Relaxed structures: W(110) on ZrSiO4(101) (zircon structure)

The metal film is strained to fit the substrate, and the learned potential PET-MAD placed it. DFT then relaxed the substrate's upper half and the film's two nearest planes, with the rest of the film rigid.

The interface (48 O, 12 Si, 48 W and 12 Zr atoms), relaxed in r2SCAN+rVV10:
120
Lattice="5.5476 0 0 0.7091 15.924 0 0 0 27.1176" pbc="T T F"
O 4.968 -0.001 5.5
O 1.8 3.21 5.5
O 3.356 5.307 5.5
O 5.735 8.518 5.5
O 1.743 10.615 5.5
O 4.122 13.826 5.5
Zr 0.808 1.458 5.588
Zr 4.743 6.766 5.588
Zr 3.13 12.074 5.588
O 4.733 2.661 5.89
O 3.12 7.969 5.89
O 1.507 13.277 5.89
Si 2.102 4.612 6.243
Si 0.489 9.92 6.243
Si 4.424 15.228 6.243
O 2.374 0.297 6.271
O 0.762 5.605 6.271
O 4.696 10.913 6.271
Si 4.793 2.615 7.475
Si 3.18 7.924 7.475
Si 1.567 13.232 7.475
O 0.576 1.629 7.636
O 4.511 6.937 7.636
O 2.898 12.245 7.636
O 2.226 4.519 7.909
O 0.613 9.827 7.909
O 4.548 15.135 7.909
O 3.516 2.037 8.271
O 4.976 4.005 8.271
O 1.903 7.345 8.271
O 3.363 9.313 8.271
O 5.838 12.653 8.271
O 1.75 14.621 8.271
Zr 2.096 0.502 8.592
Zr 0.483 5.811 8.592
Zr 4.418 11.118 8.592
Zr 1.653 9.088 9.641
Zr 5.53 14.401 9.585
Zr 3.187 3.806 9.659
O 4.301 5.58 9.992
O 2.73 10.959 10.005
O 0.329 0.218 10.065
O 1.76 2.188 10.136
O 5.805 7.527 10.131
O 4.195 12.91 10.143
O 1.417 5.082 10.313
O 5.437 10.388 10.307
O 3.832 15.641 10.434
O 4.694 2.653 10.589
O 3.222 7.947 10.605
O 1.523 13.276 10.629
Si 0.396 1.638 10.874
Si 4.475 6.936 10.862
Si 2.863 12.327 10.891
O 2.977 4.213 11.849
O 1.574 9.445 11.769
Si 5.727 10.248 11.905
Si 1.583 5.046 11.952
Si 3.652 15.702 12.081
O 0.157 1.414 12.476
O 4.421 6.729 12.489
O 2.991 12.248 12.502
O 4.887 14.798 12.646
O 2.895 1.282 12.699
Zr 4.28 2.926 12.735
O 0.479 4.16 12.73
O 1.667 6.488 12.702
Zr 2.922 8.225 12.733
O 5.862 11.616 12.733
Zr 0.956 13.529 12.69
O 2.333 14.998 12.71
O 4.716 9.357 12.759
W 3.446 11.996 14.749
W 2.478 1.435 14.853
W 5.265 1.371 14.932
W 0.57 4.054 14.884
W 1.562 6.629 14.878
W 4.361 6.638 14.855
W 5.213 9.296 14.887
W 4.839 14.669 14.918
W 0.779 11.916 14.965
W 2.086 14.776 14.951
W 3.327 4.078 15.077
W 2.448 9.379 15.113
W 2.803 13.308 17.034
W 0.427 0.077 17.091
W 3.205 0.081 17.071
W 1.431 2.712 17.104
W 4.221 2.717 17.096
W 2.446 5.38 17.107
W 5.237 5.378 17.094
W 0.652 7.995 17.088
W 3.451 7.99 17.095
W 1.704 10.679 17.123
W 4.474 10.676 17.073
W 5.573 13.328 17.069
W 2.272 1.382 19.292
W 5.045 1.382 19.292
W 0.541 4.036 19.292
W 3.314 4.036 19.292
W 1.583 6.69 19.292
W 4.357 6.69 19.292
W 2.626 9.344 19.292
W 5.4 9.344 19.292
W 0.895 11.998 19.292
W 3.669 11.998 19.292
W 1.938 14.652 19.292
W 4.712 14.652 19.292
W 0.363 0.055 21.528
W 3.137 0.055 21.528
W 1.406 2.709 21.528
W 4.18 2.709 21.528
W 2.449 5.363 21.528
W 5.223 5.363 21.528
W 0.718 8.017 21.528
W 3.492 8.017 21.528
W 1.761 10.671 21.528
W 4.534 10.671 21.528
W 2.803 13.325 21.528
W 5.577 13.325 21.528

The substrate's slab alone (48 O, 12 Si and 12 Zr atoms), relaxed in r2SCAN+rVV10:
72
Lattice="5.5476 0 0 0.7091 15.924 0 0 0 27.1176" pbc="T T F"
O 4.968 -0.001 5.5
O 1.8 3.21 5.5
O 3.356 5.307 5.5
O 5.735 8.518 5.5
O 1.743 10.615 5.5
O 4.122 13.826 5.5
Zr 0.808 1.458 5.588
Zr 4.743 6.766 5.588
Zr 3.13 12.074 5.588
O 4.733 2.661 5.89
O 3.12 7.969 5.89
O 1.507 13.277 5.89
Si 2.102 4.612 6.243
Si 0.489 9.92 6.243
Si 4.424 15.228 6.243
O 2.374 0.297 6.271
O 0.762 5.605 6.271
O 4.696 10.913 6.271
Si 4.793 2.615 7.475
Si 3.18 7.924 7.475
Si 1.567 13.232 7.475
O 0.576 1.629 7.636
O 4.511 6.937 7.636
O 2.898 12.245 7.636
O 2.226 4.519 7.909
O 0.613 9.827 7.909
O 4.548 15.135 7.909
O 3.516 2.037 8.271
O 4.976 4.005 8.271
O 1.903 7.345 8.271
O 3.363 9.313 8.271
O 5.838 12.653 8.271
O 1.75 14.621 8.271
Zr 2.096 0.502 8.592
Zr 0.483 5.811 8.592
Zr 4.418 11.118 8.592
Zr 3.175 3.815 9.66
Zr 1.562 9.123 9.66
Zr 5.497 14.431 9.66
O 0.327 0.287 9.989
O 1.787 2.258 9.989
O 4.261 5.596 9.989
O 5.722 7.566 9.989
O 2.648 10.903 9.989
O 4.109 12.874 9.989
O 1.461 5.085 10.377
O 5.396 10.393 10.377
O 3.783 15.702 10.377
O 4.717 2.672 10.63
O 3.104 7.98 10.63
O 1.491 13.288 10.63
Si 0.501 1.685 10.777
Si 4.436 6.993 10.777
Si 2.823 12.301 10.777
O 2.923 4.001 12.004
O 1.31 9.309 12.004
O 5.245 14.617 12.004
Si 1.589 4.991 12.053
Si 5.523 10.299 12.053
Si 3.91 15.607 12.053
O 0.568 1.635 12.363
O 4.503 6.943 12.363
O 2.89 12.251 12.363
Zr 4.494 2.837 12.671
Zr 2.881 8.145 12.671
Zr 1.268 13.453 12.671
O 3.501 1.086 12.787
O 0.333 4.296 12.787
O 1.888 6.394 12.787
O 4.267 9.604 12.787
O 5.823 11.702 12.787
O 2.655 14.912 12.787

The strained film alone (48 W atoms), relaxed in r2SCAN+rVV10:
48
Lattice="5.5476 0 0 0.7091 15.924 0 0 0 27.1176" pbc="T T F"
W 1.853 2.593 15.136
W 4.627 2.593 15.136
W 2.896 5.247 15.136
W 5.67 5.247 15.136
W 1.165 7.901 15.136
W 3.939 7.901 15.136
W 2.208 10.555 15.136
W 4.982 10.555 15.136
W 3.251 13.209 15.136
W 6.025 13.209 15.136
W 1.52 15.863 15.136
W 4.294 15.863 15.136
W 2.718 1.265 17.245
W 5.492 1.265 17.245
W 0.987 3.919 17.245
W 3.761 3.919 17.245
W 2.03 6.573 17.245
W 4.804 6.573 17.245
W 3.073 9.227 17.245
W 5.847 9.227 17.245
W 1.342 11.881 17.245
W 4.116 11.881 17.245
W 2.385 14.534 17.245
W 5.158 14.534 17.245
W 1.853 2.592 19.463
W 4.627 2.592 19.463
W 2.896 5.246 19.463
W 5.67 5.246 19.463
W 1.165 7.9 19.463
W 3.939 7.9 19.463
W 2.208 10.554 19.463
W 4.982 10.554 19.463
W 3.251 13.208 19.463
W 6.024 13.208 19.463
W 1.52 15.862 19.463
W 4.293 15.862 19.463
W 2.719 1.265 21.698
W 5.493 1.265 21.698
W 0.988 3.919 21.698
W 3.762 3.919 21.698
W 2.031 6.573 21.698
W 4.804 6.573 21.698
W 3.073 9.227 21.698
W 5.847 9.227 21.698
W 1.342 11.881 21.698
W 4.116 11.881 21.698
W 2.385 14.535 21.698
W 5.159 14.535 21.698
